Relaxed structures: bilayer ScCl3

The layers stand free in vacuum.

One layer alone (6 Cl and 2 Sc atoms), relaxed in r2SCAN+rVV10:
8
Lattice="6.3522 0 0 -3.1761 5.5012 0 0 0 25.92" pbc="T T F"
Cl 4.084 0 14.484
Cl 1.134 1.965 14.484
Cl -2.042 3.537 14.484
Sc 3.176 1.834 15.898
Sc 0 3.667 15.901
Cl 2.273 0.001 17.316
Cl -1.137 1.968 17.316
Cl 2.04 3.533 17.316
